Relaxed structures from a DFT study of the gas-phase reaction Ru(C2H5)Cp(CO)2 + SiH(OSiH3)3 → Ru(Si(OSiH3)3)Cp(CO)2 + C2H6; second reactant: a molecular model of a hydride, surface modeled: silica

They can include metastable forms and fragments. Learned potentials proposed many of the starting structures.

A free molecule (7 C, 14 H, 5 O, 1 Ru and 4 Si atoms, singlet), relaxed in ωB97X-D3(BJ):
31
pbc="F F F"
Ru 0.668 -0.512 1.526
C -1.524 -0.971 1.565
H -2.176 -0.825 0.705
C -1.24 -0.005 2.574
H -1.647 1.004 2.623
C -0.37 -0.616 3.543
H 0.016 -0.141 4.444
C -0.098 -1.939 3.113
H 0.535 -2.662 3.625
C -0.797 -2.159 1.876
H -0.806 -3.081 1.296
C 2.174 -1.424 0.891
O 3.082 -2.008 0.509
C 1.616 1.097 1.624
O 2.17 2.098 1.696
Si -1.483 -1.3 -2.673
H -1.454 -2.641 -3.306
H -1.306 -0.257 -3.717
H -2.803 -1.106 -2.015
O -0.278 -1.24 -1.561
Si 0.323 0.025 -0.693
O 1.676 0.551 -1.467
Si 2.004 0.971 -3.019
H 1.868 -0.205 -3.917
H 3.396 1.481 -3.077
H 1.069 2.032 -3.478
O -0.822 1.202 -0.912
Si -0.918 2.793 -0.534
H 0.346 3.496 -0.87
H -2.044 3.386 -1.295
H -1.178 2.957 0.922
